Relaxed crystal structures

NaBe2(BO3)F2 (R-3c), relaxed in r2SCAN+rVV10:
{"group": "R-3c", "cell": {"a": 4.407, "c": 30.188}, "sites": [["Na", "6b", 0, 0, 0], ["Be", "12c", 0, 0, 0.103], ["B", "6a", 0, 0, 0.25], ["O", "18e", 0.311, 0, 0.25], ["F", "12c", 0, 0, 0.1528]]}

LiBe2(BO3)F2 (R32), relaxed in r2SCAN+rVV10:
{"group": "R32", "cell": {"a": 4.435, "c": 22.609}, "sites": [["Li", "3a", 0, 0, 0], ["Be", "6c", 0, 0, 0.1435], ["B", "3b", 0, 0, 0.5], ["O", "9e", 0.3088, 0, 0.5], ["F", "6c", 0, 0, 0.0746]]}

LiBe2(BO3)F2 (Ccc2), relaxed in r2SCAN+rVV10:
{"group": "Ccc2", "cell": {"a": 13.681, "b": 7.402, "c": 4.504}, "sites": [["Li", "4a", 0, 0, 0.193], ["Be", "8d", 0.1939, 0.0963, 0.4775], ["B", "4c", 0.25, 0.25, -0.0161], ["O", "4c", 0.25, 0.25, 0.2895], ["O", "8d", 0.2196, 0.1002, 0.8303], ["F", "8d", 0.0805, 0.12, 0.442]]}

NaBe2(BO3)F2 (Cc), relaxed in r2SCAN+rVV10:
{"group": "Cc", "cell": {"a": 15.028, "b": 7.224, "c": 4.401, "beta": 101.58}, "sites": [["Na", "4a", 0, 0.1337, 0.692], ["Be", "4a", 0.1877, 0.1008, 0.4511], ["Be", "4a", 0.3114, 0.399, 0.5362], ["B", "4a", 0.2494, 0.2501, 1.0052], ["O", "4a", 0.2494, 0.2499, 0.3161], ["O", "4a", 0.2102, 0.1054, 0.8258], ["O", "4a", 0.2886, 0.3946, 0.8797], ["F", "4a", 0.0858, 0.1357, 0.3282], ["F", "4a", 0.4131, 0.3646, 0.5488]]}

NaBe2(BO3)F2 (Ccc2), relaxed in r2SCAN+rVV10:
{"group": "Ccc2", "cell": {"a": 15.316, "b": 7.267, "c": 4.558}, "sites": [["Na", "4a", 0, 0, 0.193], ["Be", "8d", 0.196, 0.0999, 0.4811], ["B", "4c", 0.25, 0.25, 0.9885], ["O", "4c", 0.25, 0.25, 0.2913], ["O", "8d", 0.2175, 0.1021, 0.8354], ["F", "8d", 0.0965, 0.1377, 0.4417]]}

LiBe2(BO3)F2 (Ccc2), relaxed in r2SCAN:
{"group": "Ccc2", "cell": {"a": 13.732, "b": 7.415, "c": 4.509}, "sites": [["Li", "4a", 0, 0, 0.193], ["Be", "8d", 0.1942, 0.0961, 0.4767], ["B", "4c", 0.25, 0.25, 0.983], ["O", "4c", 0.25, 0.25, 0.2885], ["O", "8d", 0.2199, 0.1002, 0.8296], ["F", "8d", 0.081, 0.1192, 0.4421]]}
